Relaxed structures: Cmcm YSi(111) on C2/m NbSb2(20-1)

4 cells of YSi(111) on 5 of NbSb2(20-1), with [1-10] along [152]; the film is strained by +3.6% and +2.9% in the plane and −0.7% along its normal. The learned potential PET-MAD placed the film on the substrate, for up to three pairs of terminations. DFT then relaxed up to 6 Å on each side of the interface, with the rest of the substrate held and the rest of the film rigid, and the same atoms of each slab alone.

The interface (30 Nb, 60 Sb, 40 Si and 40 Y atoms), relaxed in r2SCAN+rVV10:
170
Lattice="-9.1446 -7.3045 0 9.1446 -7.3045 0 0 0 40.32" pbc="T T F"
Sb -7.321 -8.088 6.668
Sb -3.663 -8.088 6.668
Sb -0.005 -8.088 6.668
Sb 3.653 -8.088 6.668
Sb 7.311 -8.088 6.668
Sb -0.005 -12.195 6.919
Sb -5.491 -4.89 6.919
Sb -1.833 -4.891 6.919
Sb 1.824 -4.891 6.919
Sb 5.482 -4.891 6.919
Nb -5.494 -10.085 7.739
Nb -1.836 -10.085 7.739
Nb 1.821 -10.085 7.739
Nb 5.479 -10.085 7.739
Nb -0.007 -2.781 7.739
Nb -0.005 -14.484 8.836
Nb -5.491 -7.18 8.836
Nb -1.833 -7.18 8.836
Nb 1.824 -7.18 8.836
Nb 5.482 -7.18 8.836
Sb -1.835 -12.398 9.383
Sb 1.823 -12.398 9.383
Sb -3.664 -5.094 9.383
Sb -0.006 -5.094 9.383
Sb 3.652 -5.094 9.383
Sb -3.662 -9.25 9.768
Sb -0.004 -9.25 9.768
Sb 3.654 -9.25 9.768
Sb -1.833 -1.945 9.768
Sb 1.825 -1.945 9.768
Sb -5.487 -7.352 11.744
Sb -1.829 -7.352 11.744
Sb 1.829 -7.352 11.744
Sb 5.487 -7.352 11.744
Sb 0 -0.048 11.744
Sb -1.829 -11.511 12.064
Sb 1.829 -11.511 12.064
Sb -3.658 -4.207 12.064
Sb 0 -4.207 12.064
Sb 3.658 -4.207 12.064
Nb -3.658 -9.428 12.699
Nb 0 -9.428 12.699
Nb 3.658 -9.428 12.699
Nb -1.829 -2.124 12.699
Nb 1.829 -2.124 12.699
Nb -7.316 -6.495 13.852
Nb -3.658 -6.495 13.852
Nb 0 -6.495 13.852
Nb 3.658 -6.495 13.852
Nb 7.316 -6.495 13.852
Sb 0 -11.717 14.487
Sb -5.487 -4.412 14.487
Sb -1.829 -4.412 14.487
Sb 1.829 -4.412 14.487
Sb 5.487 -4.412 14.487
Sb -5.487 -8.571 14.807
Sb -1.829 -8.571 14.807
Sb 1.829 -8.571 14.807
Sb 5.487 -8.571 14.807
Sb 0 -1.267 14.807
Sb 7.292 -6.721 16.723
Sb 3.611 -6.752 16.792
Sb -7.3 -6.67 16.798
Sb -3.668 -6.66 16.819
Sb 0.016 -6.695 16.804
Sb -3.683 -10.827 17.14
Sb -0.018 -10.826 17.131
Sb 3.657 -10.876 17.239
Sb -1.831 -3.542 17.191
Sb 1.88 -3.55 17.199
Nb 0.035 -1.442 17.736
Nb -1.851 -8.76 17.753
Nb 1.809 -8.78 17.841
Nb 5.453 -8.809 17.775
Nb -5.49 -8.722 17.822
Nb 5.465 -5.859 18.734
Nb -0.072 -13.133 18.775
Nb -1.794 -5.829 18.87
Nb 1.83 -5.854 18.984
Nb -5.509 -5.799 18.996
Sb -1.866 -11.128 19.607
Sb 0.077 -3.709 19.579
Sb 1.655 -11.145 19.708
Sb 7.284 -7.807 19.692
Sb 3.742 -3.822 19.716
Sb -0.104 -7.854 19.843
Sb -3.589 -7.843 19.815
Sb 3.719 -7.865 19.902
Sb -7.431 -7.767 19.861
Sb -3.541 -3.796 19.935
Si 3.441 -11.849 21.704
Si 1.136 -6.13 21.817
Y 6.005 -5.524 21.925
Si -3.659 -9.865 22.048
Y 1.572 -9.145 22.014
Si 7.764 -8.128 22.155
Y -5.432 -7.423 22.178
Y -1.002 -3.826 22.245
Y 0.496 -12.83 22.343
Y 5.038 -9.218 22.536
Y -1.759 -7.37 22.54
Y 2.689 -3.701 22.566
Si -1.323 -10.385 22.806
Si 0.911 -1.334 22.819
Si 3.238 -6.688 22.916
Si -3.606 -5.034 22.912
Si -1.844 -12.043 24.542
Si 2.733 -8.435 24.589
Y 3.218 -11.451 24.671
Si -4.173 -6.63 24.662
Y 0.902 -5.946 24.736
Si 0.383 -2.956 24.657
Y -3.66 -9.581 24.814
Y 7.76 -7.731 24.844
Y -0.04 -9.555 25.347
Y -6.948 -7.73 25.344
Si 0.461 -12.55 25.447
Y 4.528 -5.888 25.36
Y -2.365 -4.104 25.389
Si 5.022 -8.903 25.52
Si -1.813 -7.096 25.518
Si 2.728 -3.44 25.53
Si -0.12 -14.234 27.322
Si 4.452 -10.582 27.322
Si -2.406 -8.755 27.322
Si 2.166 -5.103 27.322
Y -1.885 -11.761 27.505
Y 2.687 -8.109 27.505
Y -4.171 -6.283 27.505
Y 0.401 -2.63 27.505
Y 1.687 -11.713 28.088
Y -5.172 -9.886 28.088
Y 6.259 -8.06 28.088
Y -0.599 -6.234 28.088
Si -0.08 -9.239 28.268
Si -6.939 -7.413 28.268
Si 4.492 -5.587 28.268
Si -2.366 -3.761 28.268
Si -0.669 -10.88 30.054
Si 3.904 -7.228 30.054
Si -2.955 -5.401 30.054
Si 1.617 -1.749 30.054
Y -0.147 -13.883 30.238
Y 4.425 -10.23 30.238
Y -2.433 -8.404 30.238
Y 2.139 -4.752 30.238
Y 1.148 -8.349 30.801
Y -5.71 -6.523 30.801
Y 5.72 -4.697 30.801
Y -1.138 -2.871 30.801
Si 1.63 -11.367 30.979
Si -5.228 -9.541 30.979
Si 6.203 -7.715 30.979
Si -0.656 -5.889 30.979
Si 1.129 -12.987 32.879
Y -0.746 -10.529 32.94
Si 5.701 -9.335 32.879
Si -1.157 -7.509 32.879
Y 3.827 -6.877 32.94
Y -3.032 -5.051 32.94
Si 3.415 -3.857 32.879
Y 1.54 -1.399 32.94
Y 2.83 -10.581 33.458
Y -4.028 -8.755 33.458
Y 7.403 -6.929 33.458
Y 0.544 -5.103 33.458
Si -3.452 -11.792 33.712
Si 1.12 -8.14 33.712
Si -5.739 -6.314 33.712
Si -1.166 -2.661 33.712

The strained slab of Cmcm YSi(111) alone (40 Si and 40 Y atoms), relaxed in r2SCAN+rVV10:
80
Lattice="-9.1446 -7.3045 0 9.1446 -7.3045 0 0 0 25.6" pbc="T T F"
Si 3.216 -11.647 6.888
Si -3.642 -9.821 6.888
Si 7.788 -7.995 6.888
Si 0.93 -6.169 6.888
Y 1.473 -9.184 7.128
Y -5.385 -7.358 7.128
Y 6.046 -5.532 7.128
Y -0.813 -3.706 7.128
Y 0.485 -12.873 7.648
Y 5.057 -9.22 7.648
Y -1.801 -7.394 7.648
Y 2.771 -3.742 7.648
Si -1.372 -10.435 7.695
Si 3.2 -6.782 7.694
Si -3.658 -4.956 7.694
Si 0.914 -1.304 7.694
Si -1.893 -12.068 9.618
Si 2.68 -8.416 9.618
Si -4.179 -6.59 9.618
Si 0.394 -2.938 9.618
Y 3.163 -11.422 9.78
Y -3.696 -9.596 9.78
Y 7.735 -7.77 9.78
Y 0.877 -5.944 9.78
Y -0.109 -9.551 10.343
Y -6.968 -7.725 10.343
Y 4.463 -5.899 10.343
Y -2.395 -4.073 10.343
Si 0.425 -12.552 10.533
Si 4.997 -8.9 10.533
Si -1.861 -7.074 10.533
Si 2.711 -3.422 10.533
Si -0.157 -14.199 12.327
Si 4.415 -10.547 12.327
Si -2.443 -8.721 12.327
Si 2.129 -5.069 12.327
Y -1.922 -11.726 12.51
Y 2.65 -8.074 12.51
Y -4.208 -6.248 12.51
Y 0.364 -2.596 12.51
Y 1.65 -11.678 13.093
Y -5.209 -9.852 13.093
Y 6.222 -8.026 13.093
Y -0.636 -6.199 13.093
Si -0.117 -9.204 13.274
Si -6.976 -7.378 13.274
Si 4.455 -5.552 13.274
Si -2.403 -3.726 13.274
Si -0.706 -10.845 15.059
Si 3.867 -7.193 15.059
Si -2.992 -5.367 15.059
Si 1.58 -1.714 15.059
Y -0.184 -13.848 15.244
Y 4.388 -10.196 15.244
Y -2.47 -8.37 15.244
Y 2.102 -4.717 15.244
Y 1.111 -8.315 15.807
Y -5.747 -6.488 15.807
Y 5.683 -4.662 15.807
Y -1.175 -2.836 15.807
Si 1.593 -11.333 15.984
Si -5.265 -9.507 15.984
Si 6.166 -7.681 15.984
Si -0.693 -5.854 15.984
Si 1.092 -12.953 17.884
Y -0.783 -10.495 17.946
Si 5.664 -9.3 17.884
Si -1.194 -7.474 17.884
Y 3.79 -6.842 17.946
Y -3.069 -5.016 17.946
Si 3.378 -3.822 17.884
Y 1.504 -1.364 17.946
Y 2.793 -10.546 18.463
Y -4.065 -8.72 18.463
Y 7.366 -6.894 18.463
Y 0.507 -5.068 18.463
Si -3.489 -11.757 18.717
Si 1.083 -8.105 18.717
Si -5.776 -6.279 18.717
Si -1.203 -2.627 18.717
